Relaxed surfaces of NaTlBr4 (P21/c)

Miller indices refer to the conventional cell with roughly a = 8.0 Å, b = 6.8 Å, c = 14.2 Å, beta = 92.8°. A slab's termination, or an adsorbate's site, needn't be the most stable one. Unless it was free, the lattice is the bulk crystal's, which may come from another functional.

A (010) slab (32 Br, 8 Na and 8 Tl atoms), relaxed in r2SCAN+rVV10:
48
Lattice="7.9237 0 0 -0.6977 14.3531 0 0 0 29.9523" pbc="T T F"
Br 7.241 4.559 7.335
Br 4.754 8.072 7.729
Br 3.109 4.155 8.268
Tl 5.197 5.627 8.483
Br 0.97 8.222 8.794
Na 0.868 5.314 9.699
Na 6.297 8.888 10.028
Br 0.336 2.609 10.814
Br 6.162 6.103 10.918
Br 1.98 13.438 10.934
Tl 2.071 8.648 11.15
Br 4.036 10.291 11.178
Br 4.501 2.969 11.76
Tl 2.438 1.47 11.889
Br 2.368 6.255 12.049
Br -0.014 9.783 12.316
Br 5.773 13.431 12.274
Na 6.763 1.888 13.275
Na 0.522 12.513 13.277
Br 7.291 4.612 14.229
Br 1.5 0.957 14.311
Br 4.929 8.146 14.334
Br 2.79 11.359 14.741
Tl 4.807 12.926 14.691
Br 3.139 4.182 15.211
Tl 5.156 5.75 15.261
Br 5.277 0.969 15.618
Br 1.151 8.134 15.641
Br 6.943 11.789 15.723
Na 0.871 5.337 16.675
Na 6.414 9.065 16.677
Br 0.335 2.606 17.636
Br 6.122 6.254 17.679
Br 2.019 13.432 17.903
Tl 2.089 8.647 18.063
Br 4.153 10.146 18.193
Tl 2.42 1.471 18.802
Br 4.385 3.114 18.774
Br 2.329 6.261 19.018
Br 5.813 13.28 19.034
Br -0.013 9.785 19.138
Na 6.646 1.712 19.924
Na 0.519 12.49 20.253
Br 1.318 1.046 21.158
Tl 4.848 12.804 21.469
Br 2.76 11.332 21.684
Br 5.102 0.895 22.223
Br 6.892 11.736 22.617

A (011) slab (32 Br, 8 Na and 8 Tl atoms), relaxed in r2SCAN+rVV10:
48
Lattice="7.9237 0 0 -0.6977 15.8977 0 0 0 27.6096" pbc="T T F"
Br 7.244 8.054 7.337
Br 3.097 7.406 8.008
Br 2.726 1.575 8.306
Tl 5.204 8.635 8.803
Br 4.833 11.189 9.065
Br 6.526 1.036 9.404
Br 0.354 4.839 9.592
Na 0.85 7.764 9.817
Tl 2.456 3.378 10.141
Na 0.52 15.721 10.061
Br 1.042 10.751 10.206
Br 4.513 4.805 10.627
Br 2.813 14.021 10.603
Br 6.126 8.072 11.232
Tl 4.797 15.456 11.345
Na 6.761 3.174 11.523
Na 6.311 11.021 11.547
Br 6.898 13.929 11.794
Br 1.49 1.912 12.129
Br 2.329 7.579 12.348
Tl 2.052 10.128 12.57
Br 5.27 1.31 13.22
Br 4.054 11.529 13.336
Br 7.282 5.219 13.559
Br -0.056 10.678 14.05
Br 3.172 4.369 14.274
Br 1.956 14.588 14.39
Tl 5.174 5.77 15.039
Br 4.897 8.318 15.261
Br 5.736 13.986 15.481
Br 0.328 1.968 15.816
Na 0.915 4.877 16.063
Na 0.465 12.723 16.086
Tl 2.429 0.442 16.264
Br 1.1 7.826 16.378
Br 4.413 1.877 17.007
Br 2.713 11.092 16.982
Br 6.184 5.146 17.403
Na 6.706 0.177 17.549
Tl 4.77 12.52 17.468
Na 6.377 8.133 17.793
Br 6.872 11.059 18.018
Br 0.7 14.862 18.205
Br 2.393 4.708 18.544
Tl 2.022 7.263 18.807
Br 4.5 14.323 19.304
Br 4.129 8.492 19.602
Br -0.018 7.843 20.272

A (001) slab (16 Br, 4 Na and 4 Tl atoms), relaxed in r2SCAN+rVV10:
24
Lattice="6.8355 0 0 0 7.9237 0 0 0 28.0394" pbc="T T F"
Br 4.784 3.474 7.363
Br 5.815 7.555 7.677
Na 3.549 1.164 8.652
Tl 4.81 5.516 8.925
Br 1.124 2.601 9.459
Br 2.382 6.452 9.468
Br 5.729 5.229 11.32
Br 4.457 1.468 11.431
Tl 2.028 2.448 11.871
Na 3.408 6.726 12.272
Br 0.963 0.336 13.024
Br 1.964 4.467 13.433
Br 5.381 3.108 14.606
Br 4.38 7.239 15.015
Na 6.826 0.849 15.768
Tl 5.446 5.127 16.169
Br 1.039 6.107 16.609
Br 2.311 2.346 16.719
Br 5.799 1.123 18.571
Br 4.542 4.973 18.58
Tl 1.392 2.059 19.114
Na 0.131 6.411 19.387
Br 2.398 0.02 20.362
Br 1.366 4.101 20.676

A (012) slab (48 Br, 12 Na and 12 Tl atoms), relaxed in r2SCAN+rVV10 with the first 48 atoms held:
72
Lattice="7.9237 0 0 -0.6977 19.822 0 0 0 33.081" pbc="T T F"
Br 2.306 12.328 11.994
Na 1.145 1.022 12.126
Br 6.419 2.397 12.051
Na 6.43 15.989 12.222
Br 7.226 9.73 12.36
Br 2.731 19.019 12.363
Br 3.08 8.696 12.796
Tl 2.137 14.716 12.951
Tl 5.438 0.356 13.433
Tl 2.486 4.359 13.42
Br 0.349 5.903 13.435
Br 6.877 18.633 13.418
Tl 5.089 9.82 13.902
Br 4.146 15.841 14.056
Br 4.495 5.518 14.489
Br 0 14.807 14.493
Na 0.796 8.547 14.631
Na 6.779 3.692 14.726
Br 1.505 2.317 14.801
Br 4.92 12.208 14.859
Br 5.269 1.428 15.772
Br 1.156 11.282 15.795
Br 6.07 8.54 16.008
Br 1.958 18.394 16.031
Br 2.306 7.614 16.943
Br 5.721 17.504 17.001
Na 0.447 16.13 17.076
Na 6.43 11.275 17.171
Br 7.226 5.015 17.309
Br 2.731 14.304 17.313
Br 3.08 3.981 17.746
Tl 2.137 10.002 17.901
Br 0.349 1.189 18.385
Br 6.877 13.919 18.367
Tl 4.74 15.463 18.382
Tl 1.788 19.466 18.369
Tl 5.089 5.106 18.851
Br 4.146 11.126 19.006
Br 4.495 0.803 19.439
Br 0 10.092 19.443
Na 0.796 3.833 19.58
Na 6.081 18.8 19.676
Br 4.92 7.494 19.808
Br 0.807 17.425 19.751
Br 1.156 6.568 20.744
Br 4.571 16.535 20.721
Br 6.07 3.825 20.957
Br 1.958 13.68 20.98
Br 7.228 14.22 7.385
Br 3.116 13.387 7.912
Tl 5.2 14.438 8.981
Na 0.817 13.328 9.695
Br 4.896 16.847 9.889
Br 1.135 16.038 10.872
Br 2.667 3.282 11.075
Br 6.115 13.208 11.133
Br 5.763 12.763 21.77
Br 2.287 2.886 21.88
Na 0.491 11.385 22.046
Na 6.401 6.551 22.174
Br 2.736 9.545 22.342
Tl 2.021 5.267 22.89
Tl 4.771 10.801 23.24
Tl 1.607 14.852 23.255
Br -0.419 16.476 23.329
Br 6.864 9.223 23.362
Br 4.143 6.176 24
Na 5.928 14.236 24.312
Br -0.028 5.433 24.448
Br 3.622 16.007 24.364
Br 0.619 12.844 24.68
Br 4.454 12.01 25.5

A (13-3) slab (96 Br, 24 Na and 24 Tl atoms), relaxed in r2SCAN+rVV10 with the first 76 atoms held:
144
Lattice="15.913 0 0 3.9784 24.4124 0 0 0 31.0432" pbc="T T F"
Br 16.178 2.092 11.615
Br 15.806 13.462 11.849
Br 7.022 12.386 13.191
Tl 5.698 14.565 13.346
Br 9.702 17.675 13.335
Tl 11.266 19.796 13.263
Br 9.101 2.522 13.412
Br 6.01 8.584 13.423
Br 12.672 11.749 13.414
Br 9.922 21.964 13.374
Br 6.649 23.755 13.425
Br 3.441 3.637 13.52
Br 3.126 14.552 13.521
Na 6.839 18.308 13.493
Na 14.778 18.299 13.457
Na 19.62 24.293 13.547
Br 9.808 6.44 13.627
Br 16.47 9.605 13.618
Br 13.38 15.667 13.629
Br 3.896 18.846 13.616
Na 11.681 24.302 13.584
Br 12.779 0.514 13.706
Tl 0.869 3.624 13.695
Br 16.537 20.637 13.667
Br 15.459 5.803 13.85
Tl 15.192 22.806 13.778
Br 6.674 4.727 15.192
Tl 5.351 6.906 15.347
Br 9.354 10.016 15.336
Tl 10.919 12.137 15.264
Br 5.663 0.925 15.424
Br 12.325 4.09 15.415
Br 9.574 14.305 15.375
Br 6.302 16.096 15.426
Br 12.732 19.276 15.413
Br 2.778 6.893 15.522
Na 6.492 10.649 15.495
Na 14.43 10.64 15.458
Na 3.359 16.634 15.549
Br 7.073 20.39 15.521
Br 16.123 1.946 15.619
Br 13.032 8.008 15.63
Br 3.549 11.187 15.617
Na 11.333 16.643 15.585
Br 13.439 23.194 15.628
Br 16.19 12.978 15.668
Br 16.41 17.268 15.707
Tl 4.5 20.377 15.696
Tl 14.845 15.147 15.779
Br 19.09 22.556 15.851
Br 10.305 21.48 17.193
Br 9.007 2.357 17.338
Tl 10.572 4.478 17.266
Tl 8.982 23.659 17.348
Br 9.227 6.646 17.376
Br 5.955 8.437 17.427
Br 12.384 11.617 17.414
Br 9.294 17.679 17.425
Br 15.956 20.843 17.416
Na 6.144 2.99 17.496
Na 14.083 2.981 17.46
Na 3.012 8.975 17.55
Br 6.725 12.731 17.523
Br 6.409 23.647 17.523
Br 12.685 0.349 17.631
Br 3.201 3.528 17.618
Na 10.986 8.984 17.586
Br 13.092 15.535 17.63
Br 3.841 18.699 17.62
Br 15.842 5.319 17.669
Br 16.062 9.609 17.708
Tl 4.153 12.718 17.697
Tl 14.497 7.488 17.78
Br 2.829 14.897 17.852
Br 9.958 13.821 19.195
Br 5.607 0.778 19.429
Br 3.242 7.214 7.437
Br 9.904 10.477 7.597
Br 3.589 3.282 9.075
Tl 2.487 5.582 9.3
Br 6.475 8.69 9.292
Br 6.761 12.992 9.279
Br 9.42 2.672 9.421
Tl 8.029 10.83 9.382
Br 6.797 23.893 9.387
Br 15.817 5.494 9.516
Br 10.137 6.621 9.626
Na 3.582 9.194 9.557
Na 11.439 9.247 9.653
Br 16.548 9.793 9.663
Br 7.206 20.016 11.122
Br 6.311 5.193 11.25
Br 6.079 0.905 11.31
Tl 7.633 3.013 11.259
Tl 6.062 22.301 11.283
Na 3.196 1.561 11.433
Br 13.033 19.445 11.41
Na 11.136 1.597 11.52
Br 3.071 6.994 11.472
Br 9.442 10.191 11.541
Br 3.828 11.325 11.497
Br 6.409 16.198 11.457
Br 19.39 22.221 11.52
Br 12.924 3.915 11.551
Na 16.072 7.548 11.558
Na 8.02 7.559 11.561
Br 13.772 23.353 11.612
Br 13.171 8.172 11.7
Tl 11.565 6.066 11.79
Tl 17.174 11.348 11.756
Tl 8.59 15.935 19.287
Br 12.592 19.111 19.343
Tl 14.199 21.218 19.253
Br 11.991 3.93 19.431
Na 10.65 1.274 19.523
Br 6.374 5.062 19.523
Br 6.023 15.959 19.546
Br 16.322 17.092 19.502
Na 9.692 19.736 19.485
Na 17.744 19.724 19.482
Br 12.84 23.369 19.492
Na 2.677 1.31 19.611
Br 12.731 7.838 19.633
Br 3.442 11.086 19.587
Br 6.78 20.289 19.571
Br 15.707 1.966 19.734
Tl 3.789 4.982 19.76
Br 19.453 22.09 19.794
Tl 18.131 24.271 19.784
Br 2.645 7.268 19.921
Br 9.216 17.49 21.381
Na 14.324 18.036 21.39
Br 15.627 20.663 21.418
Na 6.269 18.089 21.486
Br 9.947 21.789 21.527
Br 12.366 0.199 21.622
Br 3.054 3.39 21.656
Tl 17.734 16.453 21.661
Tl 7.364 21.702 21.744
Br 3.09 14.292 21.764
Br 3.375 18.593 21.751
Br 6.262 24.002 21.968
Br 15.86 16.807 23.446
Br 6.609 20.069 23.606

A (110) slab (48 Br, 12 Na and 12 Tl atoms), relaxed in r2SCAN+rVV10:
72
Lattice="10.4647 0 0 -0.5283 14.3603 0 0 0 29.8649" pbc="T T F"
Br 8.043 11.291 7.73
Br 8.476 4.174 7.885
Br 6.805 7.535 8.003
Br 1.295 13.483 7.972
Br 4.244 2.699 8.252
Br 3.432 10.075 8.719
Br 0.128 8.207 8.876
Na 1.441 1.806 9.129
Na 5.927 4.946 9.113
Tl 9.426 12.855 9.132
Tl 9.635 5.905 9.39
Br 5.344 13.362 9.636
Br 9.231 0.89 9.792
Tl 5.319 8.701 9.831
Br 1.233 4.456 10.251
Tl 5.069 1.314 10.358
Na 2.67 12.349 10.351
Br 4.316 6.522 10.841
Br 6.76 10.208 11.345
Br -0.044 11.777 11.335
Br 6.587 3.038 11.533
Na 9.402 9.066 11.543
Br 2.792 0.793 11.563
Br 8.397 6.247 11.719
Br 1.528 8.106 12.608
Na 0.587 5.277 13.003
Br 3.415 11.289 12.979
Br 7.262 13.446 13.144
Br 10.107 2.515 13.379
Br 3.283 4.099 13.431
Br 5.302 8.099 14.114
Na 7.356 1.856 14.233
Tl 4.952 12.854 14.288
Br 8.837 9.653 14.534
Tl 4.78 5.667 14.781
Br 0.758 13.332 14.898
Br 4.713 0.864 14.967
Tl 0.691 8.529 15.084
Br 7.099 4.543 15.331
Tl 0.52 1.342 15.577
Na 8.58 12.34 15.631
Br 0.169 6.097 15.751
Br 2.188 10.097 16.434
Br 5.83 11.681 16.486
Br 8.674 0.75 16.721
Br 2.056 2.907 16.886
Na 4.884 8.919 16.862
Br 3.944 6.09 17.257
Br 7.539 7.949 18.146
Na 6.534 5.131 18.322
Br 9.349 11.158 18.332
Br 2.68 13.403 18.302
Br 5.516 2.419 18.53
Br 9.176 3.988 18.52
Br 1.156 7.674 19.024
Na 2.801 1.847 19.514
Tl 0.402 12.883 19.507
Br 4.238 9.741 19.614
Tl 0.153 5.496 20.034
Br 6.706 13.306 20.072
Br 0.128 0.834 20.229
Tl 6.301 8.291 20.475
Tl 6.51 1.341 20.733
Na 4.031 12.39 20.735
Na 10.01 9.25 20.752
Br 5.343 5.989 20.989
Br 2.04 4.121 21.146
Br 1.227 11.497 21.613
Br 4.177 0.713 21.893
Br 9.131 6.662 21.862
Br 7.46 10.023 21.98
Br 7.893 2.905 22.134

A (100) slab (32 Br, 8 Na and 8 Tl atoms), relaxed in r2SCAN+rVV10:
48
Lattice="6.8355 0 0 0 14.37 0 0 0 32.0073" pbc="T T F"
Br 5.419 2.78 7.553
Br 4.834 9.965 7.553
Br 4.394 6.033 9.473
Br 5.859 13.218 9.473
Tl 5.045 1.299 9.554
Tl 5.208 8.484 9.554
Br 2.546 0.905 10.379
Br 0.871 8.09 10.379
Na 6.784 5.256 10.942
Na 3.469 12.441 10.942
Br 5.98 2.535 11.7
Br 4.274 9.72 11.7
Br 2.412 4.649 12.498
Br 1.005 11.834 12.498
Na 3.411 1.931 13.061
Na 0.007 9.116 13.061
Br 5.776 6.337 13.536
Br 4.478 13.522 13.536
Tl 1.32 5.848 14.586
Tl 2.097 13.033 14.586
Br 1.156 1.062 14.698
Br 2.261 8.247 14.698
Br 4.814 3.188 15.334
Br 5.439 10.373 15.334
Br 1.396 4.382 16.673
Br 2.021 11.567 16.673
Br 4.574 6.508 17.31
Br 5.679 13.693 17.31
Tl 4.738 1.722 17.422
Tl 5.515 8.907 17.422
Br 2.358 1.233 18.471
Br 1.06 8.418 18.471
Na 6.829 5.638 18.946
Na 3.425 12.823 18.946
Br 5.83 2.92 19.509
Br 4.423 10.105 19.509
Br 2.562 5.035 20.307
Br 0.856 12.22 20.307
Na 3.367 2.313 21.065
Na 0.051 9.498 21.065
Br 5.964 6.665 21.629
Br 4.289 13.85 21.629
Br 0.976 1.537 22.534
Tl 1.628 6.271 22.453
Br 2.442 8.722 22.534
Tl 1.79 13.456 22.453
Br 2.002 4.79 24.454
Br 1.416 11.975 24.454

A (11-1) slab (48 Br, 12 Na and 12 Tl atoms), relaxed in r2SCAN+rVV10:
72
Lattice="10.4647 0 0 5.4715 15.1093 0 0 0 31.904" pbc="T T F"
Br 4.994 8.229 7.543
Br 3.192 4.303 8.031
Br 10.056 2.821 8.686
Tl 4.615 6.116 9.031
Br 13.312 14.492 9.688
Br 7.007 5.283 9.794
Na 7.417 2.364 9.862
Na 4.767 9.78 9.924
Br 9.589 12.374 10.05
Br 4.712 1.679 10.659
Br 7.477 9.296 10.925
Tl 10.934 14.329 10.898
Tl 11.023 2.326 11.037
Br 3.882 7.346 11.266
Br 6.789 14.974 11.283
Br 2.126 4.186 11.846
Br 4.4 11.489 12.213
Na 6.619 6.794 12.341
Br 11.238 9.726 12.267
Na 14.592 14.423 12.372
Br 8.771 2.235 12.474
Br 9.317 5.889 12.996
Tl 6.722 10.568 13.128
Br 11.83 14.028 13.371
Br 5.639 4.335 13.579
Br 8.235 12.484 13.843
Tl 10.813 7.758 13.887
Br 3.285 0.982 14.595
Na 2.891 3.94 14.641
Na 10.933 11.514 14.555
Br 6.193 8.563 14.652
Br 2.609 6.864 14.876
Br 15.389 14.072 15.179
Br 10.698 3.357 15.719
Tl 0.97 0.897 15.884
Br 13.545 10.886 15.895
Tl 6.564 3.954 16.02
Br 9.926 9.074 16.009
Br 7.301 1.493 16.186
Br 8.081 5.888 16.725
Br 10.397 13.096 17.028
Na 4.643 0.911 17.263
Br 4.249 3.868 17.309
Na 12.538 8.446 17.349
Br 6.813 11.397 17.252
Tl 12.658 12.202 18.017
Br 4.771 7.476 18.061
Br 1.895 0.516 18.325
Br 11.64 5.932 18.533
Tl 6.284 9.392 18.776
Br 14.154 14.071 18.908
Br 9.228 2.616 19.43
Na 8.879 5.537 19.532
Br 12.232 10.234 19.637
Na 6.387 13.166 19.563
Br 8.605 8.471 19.691
Br 5.408 0.664 20.058
Br 6.217 4.986 20.621
Br 9.124 12.614 20.638
Tl 6.976 2.525 20.867
Tl 2.072 5.631 21.006
Br 5.528 10.664 20.979
Br 2.822 3.171 21.245
Br 3.416 7.586 21.854
Na 10.582 2.487 22.042
Na 8.239 10.18 21.98
Br 5.999 14.677 22.11
Br 10.159 5.468 22.216
Tl 8.391 13.844 22.873
Br 7.943 2.03 23.218
Br 4.342 0.547 23.873
Br 8.012 11.731 24.361

A (111) slab (48 Br, 12 Na and 12 Tl atoms), relaxed in r2SCAN+rVV10 with the first 54 atoms held:
72
Lattice="10.4647 0 0 3.9367 15.4183 0 0 0 34.118" pbc="T T F"
Br 5.771 0.079 11.861
Na 1.352 2.947 12.24
Br 7.718 5.414 12.228
Na 3.348 10.668 12.211
Na 7.049 14.361 12.242
Na 5.054 6.641 12.271
Br 9.159 1.811 12.62
Br 6.008 9.434 12.771
Br 4.311 13.376 12.808
Tl 5.02 2.08 13.304
Tl 9.223 6.395 14.043
Br 9.718 8.924 14.141
Br 2.704 1.159 14.213
Br 11.53 5.126 14.187
Br 7.844 12.343 14.216
Br 6.557 3.075 15.084
Br 2.872 10.292 15.113
Br 11.698 14.259 15.087
Br 4.683 6.495 15.159
Tl 5.178 9.023 15.257
Tl 9.382 13.338 15.996
Br 10.09 2.042 16.492
Br 8.393 5.984 16.529
Br 5.243 13.607 16.68
Br 3.253 3.523 17.046
Na 9.347 8.777 17.029
Na 7.352 1.057 17.058
Na 11.054 4.75 17.089
Br 6.683 10.005 17.072
Na 13.049 12.471 17.06
Br 8.63 15.339 17.438
Br 12.008 7.544 17.589
Br 10.311 11.486 17.626
Tl 0.555 0.19 18.122
Tl 4.758 4.505 18.861
Br 7.065 3.236 19.005
Br 5.253 7.033 18.959
Br 3.379 10.452 19.034
Br 12.64 14.687 19.031
Br 2.092 1.185 19.902
Br 8.871 8.402 19.931
Br 7.233 12.369 19.905
Br 10.683 4.604 19.977
Tl 11.178 7.133 20.075
Tl 4.917 11.448 20.814
Br 5.625 0.152 21.31
Br 3.928 4.094 21.347
Br 11.242 11.717 21.498
Na 4.882 6.887 21.847
Na 6.589 2.86 21.907
Br 2.218 8.114 21.89
Na 8.584 10.581 21.878
Na 6.824 14.585 21.876
Br 4.166 13.449 22.257
Br 11.914 7.326 7.731
Tl 3.196 8.205 9.315
Br 5.483 6.988 9.407
Br 3.592 10.78 9.365
Br 12.319 14.226 9.409
Br 1.764 0.719 10.286
Tl 13.819 15.225 11.156
Br 4.094 3.92 11.662
Br 2.388 7.883 11.861
Br 7.548 5.645 22.257
Br 5.843 9.608 22.456
Tl 10.518 13.721 22.962
Br 8.173 12.809 23.832
Br 4.453 6.54 24.711
Br 12.019 14.72 24.709
Br 6.345 2.748 24.753
Tl 6.74 5.322 24.803
Br 8.487 6.202 26.387

A (10-1) slab (32 Br, 8 Na and 8 Tl atoms), relaxed in r2SCAN+rVV10:
48
Lattice="6.8355 0 0 0 16.0695 0 0 0 31.0289" pbc="T T F"
Br 4.554 6.524 7.51
Br 4.857 10.884 7.586
Na 0.094 5.321 8.6
Tl 5.3 8.696 8.74
Br 2.323 3.683 9.294
Br 0.978 8.035 9.306
Br 4.838 1.111 10.9
Br 5.81 12.899 10.899
Br 5.832 4.821 11.231
Br 4.341 8.668 11.191
Tl 1.414 3.797 11.746
Na 3.545 11.387 11.92
Tl 4.869 14.984 12.136
Na 0.086 7.444 12.151
Br 2.476 14 12.785
Br 1.425 1.501 12.856
Br 1.021 10.115 12.906
Br 2.39 5.851 12.976
Br 4.532 2.987 14.473
Br 5.91 14.948 14.563
Br 5.434 7.391 14.675
Br 4.486 11.018 14.714
Tl 2.061 10.15 15.342
Na 0.026 1.503 15.437
Na 3.443 13.694 15.592
Tl 5.479 5.047 15.687
Br 1.068 4.178 16.315
Br 2.017 7.806 16.353
Br 2.492 0.249 16.465
Br 1.114 12.209 16.555
Br 4.439 5.082 18.123
Br 5.808 9.346 18.053
Br 5.893 1.196 18.244
Br 4.842 13.695 18.173
Tl 1.452 0.213 18.893
Na 3.504 7.752 18.878
Na 0.127 3.81 19.109
Tl 4.832 11.4 19.283
Br 0.923 6.529 19.838
Br 2.415 10.376 19.798
Br 2.392 2.297 20.13
Br 1.42 14.086 20.129
Br 4.395 7.162 21.723
Br 5.741 11.514 21.735
Tl 1.882 6.5 22.289
Na 3.511 9.876 22.429
Br 1.439 4.312 23.443
Br 1.136 8.672 23.519

A (10-2) slab (32 Br, 8 Na and 8 Tl atoms), relaxed in r2SCAN+rVV10:
48
Lattice="6.8355 0 0 0 20.8693 0 0 0 25.2935" pbc="T T F"
Br 4.556 5.979 7.418
Br 5.697 16.414 7.418
Na 6.755 4.245 8.042
Na 3.498 14.679 8.042
Br 2.264 2.589 8.162
Br 1.154 13.023 8.162
Br 5.434 10.031 8.787
Br 4.82 20.466 8.787
Tl 5.478 7.567 9.287
Tl 4.775 18.002 9.287
Br 1.028 6.432 9.607
Br 2.389 16.866 9.607
Br 5.781 2.914 10.416
Br 4.472 13.348 10.416
Tl 1.413 1.891 10.538
Tl 2.004 12.325 10.538
Br 1.986 9.781 10.784
Br 1.431 20.216 10.784
Br 4.413 6.724 11.54
Br 5.841 17.159 11.54
Na 0.009 5.111 12.112
Na 3.409 15.545 12.112
Br 2.388 3.433 12.361
Br 1.03 13.867 12.361
Br 4.448 0.18 12.932
Br 5.806 10.615 12.932
Na 3.427 8.937 13.181
Na 6.826 19.372 13.181
Br 0.995 7.324 13.753
Br 2.423 17.758 13.753
Br 5.404 4.266 14.51
Br 4.849 14.701 14.51
Tl 5.422 1.722 14.756
Tl 4.831 12.157 14.756
Br 1.054 0.699 14.877
Br 2.363 11.134 14.877
Br 4.446 7.616 15.687
Br 5.807 18.051 15.687
Tl 2.06 6.48 16.007
Tl 1.357 16.915 16.007
Br 2.016 4.016 16.507
Br 1.402 14.451 16.507
Br 4.571 1.024 17.131
Br 5.682 11.459 17.131
Na 3.337 9.803 17.251
Na 0.08 20.238 17.251
Br 1.139 8.068 17.876
Br 2.279 18.503 17.876

A (10-3) slab (48 Br, 12 Na and 12 Tl atoms), relaxed in r2SCAN+rVV10 with the first 44 atoms held:
72
Lattice="6.8355 0 0 0 27.1734 0 0 0 29.6926" pbc="T T F"
Br 4.396 5.15 11.616
Tl 4.803 16.591 11.621
Br 4.496 25.695 11.595
Br 4.441 11.954 11.721
Br 2.395 15.48 11.693
Br 2.339 1.739 11.819
Na 0.021 3.507 11.802
Tl 2.033 10.843 11.794
Br 2.439 22.284 11.799
Br 4.828 19.13 11.899
Br 1.41 18.527 13.609
Na 3.438 6.977 13.706
Br 5.757 8.745 13.688
Br 5.857 15.373 13.708
Tl 5.45 26.814 13.714
Br 5.812 22.176 13.814
Br 1.023 25.703 13.786
Br 0.978 5.333 13.892
Br 1.079 11.962 13.912
Na 3.397 13.729 13.894
Tl 1.385 21.066 13.886
Br 5.425 2.179 13.991
Br 2.008 1.576 15.701
Tl 4.803 9.863 15.806
Na 6.815 17.199 15.798
Br 4.496 18.967 15.781
Br 4.396 25.596 15.801
Br 4.441 5.226 15.907
Br 2.395 8.752 15.879
Tl 2.033 4.115 15.979
Br 2.439 15.556 15.984
Br 2.339 22.184 16.005
Na 0.021 23.952 15.987
Br 4.828 12.402 16.084
Br 1.41 11.799 17.794
Na 3.438 0.248 17.891
Br 5.757 2.016 17.873
Br 5.857 8.645 17.894
Tl 5.45 20.086 17.899
Br 5.812 15.448 17.999
Br 1.023 18.975 17.971
Br 1.079 5.233 18.097
Tl 1.385 14.337 18.072
Br 0.978 25.778 18.077
Br 4.538 5.255 7.44
Br 2.275 1.784 7.517
Na 6.774 3.474 7.682
Br 5.681 15.454 9.446
Br 1.355 25.277 9.385
Tl 5.45 6.453 9.587
Br 5.464 8.963 9.569
Br 1.083 11.969 9.615
Tl 1.378 0.646 9.696
Br 5.755 1.682 9.708
Br 1.02 5.288 9.651
Na 3.395 13.672 9.679
Br 2.033 8.301 11.51
Na 0.047 23.916 11.674
Na 3.465 7.012 18.018
Br 5.451 22.627 18.182
Br 2.337 2.073 19.984
Tl 4.795 3.109 19.997
Na 6.813 17.257 20.013
Br 4.438 25.641 20.041
Br 4.501 18.96 20.078
Br 2.046 21.966 20.124
Tl 2.032 24.476 20.105
Br 2.263 15.475 20.247
Br 4.772 5.651 20.308
Na 3.356 0.281 22.011
Br 5.693 1.972 22.176
Br 1.12 25.674 22.252
